Relaxed structures from a DFT study of CH3F adsorbed on Rh(211)

They can include metastable forms and reference structures, such as a clean host or a free molecule. Learned potentials proposed many of the starting structures, and made any amorphous part.

A slab (CFH3Rh72), relaxed in rev-vdW-DF2 with the first 36 atoms held:
77
Lattice="10.4379 0 0 -2.0876 10.227 0 0 0 25" pbc="T T F"
Rh 9.394 0.852 6
Rh 7.307 2.557 6
Rh 5.219 4.261 6
Rh 3.131 5.966 6
Rh 1.044 7.67 6
Rh -1.044 9.375 6
Rh 3.479 0 6.778
Rh 1.392 1.704 6.778
Rh -0.696 3.409 6.778
Rh 7.654 5.114 6.778
Rh 5.567 6.818 6.778
Rh 3.479 8.523 6.778
Rh 5.915 0.852 7.556
Rh 3.827 2.557 7.556
Rh 1.74 4.261 7.556
Rh -0.348 5.966 7.556
Rh 8.002 7.67 7.556
Rh 5.915 9.375 7.556
Rh 0 0 8.334
Rh 8.35 1.704 8.334
Rh 6.263 3.409 8.334
Rh 4.175 5.114 8.334
Rh 2.088 6.818 8.334
Rh 0 8.523 8.334
Rh 2.436 0.852 9.112
Rh 0.348 2.557 9.112
Rh 8.698 4.261 9.112
Rh 6.611 5.966 9.112
Rh 4.523 7.67 9.112
Rh 2.436 9.375 9.112
Rh 6.959 0 9.89
Rh 4.871 1.704 9.89
Rh 2.783 3.409 9.89
Rh 0.696 5.114 9.89
Rh -1.392 6.818 9.89
Rh 6.959 8.523 9.89
Rh 9.383 0.839 10.658
Rh 7.296 2.543 10.658
Rh 5.208 4.247 10.657
Rh 3.12 5.95 10.658
Rh 1.031 7.656 10.658
Rh -1.055 9.361 10.657
Rh 1.372 1.681 11.392
Rh 9.722 3.385 11.394
Rh 7.635 5.09 11.392
Rh 5.547 6.794 11.393
Rh 3.46 8.498 11.394
Rh 1.373 10.203 11.393
Rh 5.914 0.85 12.175
Rh 3.823 2.555 12.175
Rh 1.731 4.264 12.188
Rh -0.344 5.958 12.188
Rh 8.002 7.666 12.175
Rh 5.912 9.373 12.175
Rh 8.348 1.702 13.045
Rh 6.261 3.407 13.043
Rh 4.173 5.113 13.04
Rh 2.088 6.819 13.037
Rh 0 8.52 13.041
Rh 8.349 10.224 13.043
Rh 2.427 0.837 13.692
Rh 0.342 2.54 13.688
Rh 8.683 4.252 13.688
Rh 6.598 5.955 13.692
Rh 4.515 7.661 13.693
Rh 2.428 9.365 13.693
Rh 4.835 1.659 14.411
Rh 2.758 3.352 14.409
Rh 0.661 5.07 14.431
Rh 8.996 6.782 14.409
Rh 6.921 8.478 14.411
Rh 4.834 10.181 14.414
F 0.402 4.751 16.844
H -0.07 2.76 16.883
H 8.975 3.909 16.869
C -0.464 3.707 17.276
H -0.461 3.723 18.372

A slab (CFH3Rh72), relaxed in rev-vdW-DF2 with the first 36 atoms held:
77
Lattice="10.4379 0 0 -2.0876 10.227 0 0 0 25" pbc="T T F"
Rh 9.394 0.852 6
Rh 7.307 2.557 6
Rh 5.219 4.261 6
Rh 3.131 5.966 6
Rh 1.044 7.67 6
Rh -1.044 9.375 6
Rh 3.479 0 6.778
Rh 1.392 1.704 6.778
Rh -0.696 3.409 6.778
Rh 7.654 5.114 6.778
Rh 5.567 6.818 6.778
Rh 3.479 8.523 6.778
Rh 5.915 0.852 7.556
Rh 3.827 2.557 7.556
Rh 1.74 4.261 7.556
Rh -0.348 5.966 7.556
Rh 8.002 7.67 7.556
Rh 5.915 9.375 7.556
Rh 0 0 8.334
Rh 8.35 1.704 8.334
Rh 6.263 3.409 8.334
Rh 4.175 5.114 8.334
Rh 2.088 6.818 8.334
Rh 0 8.523 8.334
Rh 2.436 0.852 9.112
Rh 0.348 2.557 9.112
Rh 8.698 4.261 9.112
Rh 6.611 5.966 9.112
Rh 4.523 7.67 9.112
Rh 2.436 9.375 9.112
Rh 6.959 0 9.89
Rh 4.871 1.704 9.89
Rh 2.783 3.409 9.89
Rh 0.696 5.114 9.89
Rh -1.392 6.818 9.89
Rh 6.959 8.523 9.89
Rh 9.383 0.839 10.657
Rh 7.296 2.543 10.657
Rh 5.208 4.247 10.657
Rh 3.121 5.95 10.656
Rh 1.03 7.657 10.656
Rh -1.055 9.362 10.657
Rh 1.372 1.682 11.395
Rh 9.722 3.384 11.395
Rh 7.636 5.089 11.395
Rh 5.548 6.794 11.394
Rh 3.459 8.498 11.393
Rh 1.372 10.203 11.394
Rh 5.914 0.85 12.175
Rh 3.824 2.556 12.176
Rh 1.73 4.262 12.186
Rh -0.345 5.956 12.187
Rh 8.002 7.667 12.176
Rh 5.913 9.374 12.175
Rh 8.349 1.702 13.044
Rh 6.262 3.407 13.042
Rh 4.173 5.113 13.044
Rh 2.089 6.82 13.027
Rh 0 8.52 13.044
Rh 8.349 10.226 13.042
Rh 2.427 0.837 13.692
Rh 0.34 2.547 13.693
Rh 8.69 4.251 13.693
Rh 6.598 5.954 13.692
Rh 4.515 7.662 13.692
Rh 2.429 9.365 13.692
Rh 4.835 1.658 14.412
Rh 2.755 3.351 14.408
Rh 0.679 5.093 14.431
Rh 8.995 6.778 14.408
Rh 6.921 8.478 14.412
Rh 4.834 10.181 14.414
H 3.029 6.526 16.486
H 1.636 7.672 16.482
F 1.176 5.695 16.755
C 2.073 6.786 16.959
H 2.176 6.914 18.043

A slab (CFH3Rh72), relaxed in rev-vdW-DF2 with the first 36 atoms held:
77
Lattice="10.4379 0 0 -2.0876 10.227 0 0 0 25" pbc="T T F"
Rh 9.394 0.852 6
Rh 7.307 2.557 6
Rh 5.219 4.261 6
Rh 3.131 5.966 6
Rh 1.044 7.67 6
Rh -1.044 9.375 6
Rh 3.479 0 6.778
Rh 1.392 1.704 6.778
Rh -0.696 3.409 6.778
Rh 7.654 5.114 6.778
Rh 5.567 6.818 6.778
Rh 3.479 8.523 6.778
Rh 5.915 0.852 7.556
Rh 3.827 2.557 7.556
Rh 1.74 4.261 7.556
Rh -0.348 5.966 7.556
Rh 8.002 7.67 7.556
Rh 5.915 9.375 7.556
Rh 0 0 8.334
Rh 8.35 1.704 8.334
Rh 6.263 3.409 8.334
Rh 4.175 5.114 8.334
Rh 2.088 6.818 8.334
Rh 0 8.523 8.334
Rh 2.436 0.852 9.112
Rh 0.348 2.557 9.112
Rh 8.698 4.261 9.112
Rh 6.611 5.966 9.112
Rh 4.523 7.67 9.112
Rh 2.436 9.375 9.112
Rh 6.959 0 9.89
Rh 4.871 1.704 9.89
Rh 2.783 3.409 9.89
Rh 0.696 5.114 9.89
Rh -1.392 6.818 9.89
Rh 6.959 8.523 9.89
Rh 9.383 0.837 10.658
Rh 7.294 2.542 10.658
Rh 5.208 4.247 10.657
Rh 3.12 5.952 10.658
Rh 1.033 7.657 10.658
Rh -1.055 9.361 10.657
Rh 1.372 1.681 11.393
Rh 9.722 3.385 11.394
Rh 7.635 5.089 11.393
Rh 5.547 6.794 11.392
Rh 3.459 8.498 11.394
Rh 1.372 10.203 11.392
Rh 5.919 0.844 12.188
Rh 3.827 2.552 12.175
Rh 1.737 4.259 12.175
Rh -0.349 5.963 12.175
Rh 7.998 7.669 12.175
Rh 5.906 9.377 12.188
Rh 10.435 -0.001 13.041
Rh 8.351 1.706 13.037
Rh 6.263 3.406 13.041
Rh 4.174 5.111 13.043
Rh 2.085 6.815 13.045
Rh -0.002 8.52 13.043
Rh 2.423 0.842 13.692
Rh 0.34 2.548 13.693
Rh 8.691 4.251 13.693
Rh 6.603 5.951 13.692
Rh 4.517 7.654 13.688
Rh 2.421 9.366 13.688
Rh 4.821 1.668 14.409
Rh 2.746 3.365 14.411
Rh 0.659 5.068 14.414
Rh 9.01 6.772 14.411
Rh 6.933 8.466 14.409
Rh 4.836 10.184 14.431
F 4.589 9.878 16.847
H 4.136 7.883 16.892
H 2.732 9.019 16.893
C 3.738 8.826 17.289
H 3.752 8.843 18.385

A slab (CFH3Rh72), relaxed in rev-vdW-DF2 with the first 36 atoms held:
77
Lattice="10.4379 0 0 -2.0876 10.227 0 0 0 25" pbc="T T F"
Rh 9.394 0.852 6
Rh 7.307 2.557 6
Rh 5.219 4.261 6
Rh 3.131 5.966 6
Rh 1.044 7.67 6
Rh -1.044 9.375 6
Rh 3.479 0 6.778
Rh 1.392 1.704 6.778
Rh -0.696 3.409 6.778
Rh 7.654 5.114 6.778
Rh 5.567 6.818 6.778
Rh 3.479 8.523 6.778
Rh 5.915 0.852 7.556
Rh 3.827 2.557 7.556
Rh 1.74 4.261 7.556
Rh -0.348 5.966 7.556
Rh 8.002 7.67 7.556
Rh 5.915 9.375 7.556
Rh 0 0 8.334
Rh 8.35 1.704 8.334
Rh 6.263 3.409 8.334
Rh 4.175 5.114 8.334
Rh 2.088 6.818 8.334
Rh 0 8.523 8.334
Rh 2.436 0.852 9.112
Rh 0.348 2.557 9.112
Rh 8.698 4.261 9.112
Rh 6.611 5.966 9.112
Rh 4.523 7.67 9.112
Rh 2.436 9.375 9.112
Rh 6.959 0 9.89
Rh 4.871 1.704 9.89
Rh 2.783 3.409 9.89
Rh 0.696 5.114 9.89
Rh -1.392 6.818 9.89
Rh 6.959 8.523 9.89
Rh 9.383 0.839 10.657
Rh 7.296 2.543 10.657
Rh 5.208 4.247 10.657
Rh 3.121 5.95 10.656
Rh 1.03 7.657 10.656
Rh -1.055 9.362 10.657
Rh 1.372 1.682 11.395
Rh 9.722 3.384 11.395
Rh 7.636 5.089 11.395
Rh 5.547 6.794 11.394
Rh 3.459 8.498 11.393
Rh 1.372 10.203 11.394
Rh 5.914 0.85 12.175
Rh 3.824 2.556 12.176
Rh 1.729 4.262 12.187
Rh -0.345 5.956 12.187
Rh 8.002 7.667 12.176
Rh 5.913 9.374 12.175
Rh 8.348 1.702 13.044
Rh 6.262 3.407 13.041
Rh 4.173 5.113 13.044
Rh 2.089 6.82 13.028
Rh 0 8.52 13.044
Rh 8.349 10.225 13.041
Rh 2.427 0.837 13.692
Rh 0.34 2.547 13.693
Rh 8.69 4.251 13.693
Rh 6.597 5.954 13.692
Rh 4.515 7.662 13.692
Rh 2.429 9.365 13.692
Rh 4.835 1.658 14.412
Rh 2.755 3.351 14.408
Rh 0.678 5.092 14.431
Rh 8.995 6.778 14.408
Rh 6.92 8.478 14.412
Rh 4.834 10.181 14.414
H 2.983 6.56 16.499
H 1.562 7.672 16.511
F 1.151 5.681 16.76
C 2.022 6.79 16.976
H 2.123 6.908 18.061

A slab (CFH3Rh72), relaxed in rev-vdW-DF2 with the first 36 atoms held:
77
Lattice="10.4379 0 0 -2.0876 10.227 0 0 0 25" pbc="T T F"
Rh 9.394 0.852 6
Rh 7.307 2.557 6
Rh 5.219 4.261 6
Rh 3.131 5.966 6
Rh 1.044 7.67 6
Rh -1.044 9.375 6
Rh 3.479 0 6.778
Rh 1.392 1.704 6.778
Rh -0.696 3.409 6.778
Rh 7.654 5.114 6.778
Rh 5.567 6.818 6.778
Rh 3.479 8.523 6.778
Rh 5.915 0.852 7.556
Rh 3.827 2.557 7.556
Rh 1.74 4.261 7.556
Rh -0.348 5.966 7.556
Rh 8.002 7.67 7.556
Rh 5.915 9.375 7.556
Rh 0 0 8.334
Rh 8.35 1.704 8.334
Rh 6.263 3.409 8.334
Rh 4.175 5.114 8.334
Rh 2.088 6.818 8.334
Rh 0 8.523 8.334
Rh 2.436 0.852 9.112
Rh 0.348 2.557 9.112
Rh 8.698 4.261 9.112
Rh 6.611 5.966 9.112
Rh 4.523 7.67 9.112
Rh 2.436 9.375 9.112
Rh 6.959 0 9.89
Rh 4.871 1.704 9.89
Rh 2.783 3.409 9.89
Rh 0.696 5.114 9.89
Rh -1.392 6.818 9.89
Rh 6.959 8.523 9.89
Rh 9.383 0.838 10.657
Rh 7.295 2.541 10.658
Rh 5.206 4.247 10.658
Rh 3.12 5.952 10.657
Rh 1.033 7.657 10.658
Rh -1.055 9.361 10.658
Rh 1.372 1.681 11.392
Rh 9.722 3.385 11.393
Rh 7.635 5.09 11.394
Rh 5.548 6.794 11.393
Rh 3.46 8.499 11.392
Rh 1.372 10.203 11.394
Rh 5.906 0.855 12.189
Rh 3.832 2.549 12.188
Rh 1.739 4.257 12.175
Rh -0.35 5.964 12.175
Rh 8.001 7.668 12.175
Rh 5.911 9.374 12.175
Rh 8.348 1.704 13.041
Rh 6.264 3.41 13.037
Rh 4.175 5.111 13.04
Rh 2.086 6.815 13.043
Rh -0.002 8.52 13.045
Rh 8.348 10.225 13.043
Rh 2.421 0.843 13.688
Rh 0.335 2.546 13.692
Rh 8.69 4.252 13.693
Rh 6.603 5.956 13.693
Rh 4.515 7.656 13.692
Rh 2.429 9.358 13.689
Rh 4.837 1.662 14.431
Rh 2.733 3.373 14.409
Rh 0.658 5.069 14.411
Rh 9.009 6.772 14.414
Rh 6.923 8.477 14.411
Rh 4.845 10.171 14.409
F 4.587 1.375 16.849
H 2.714 0.551 16.89
H 2.008 9.616 16.913
C 3.712 0.344 17.296
H 3.719 0.373 18.392
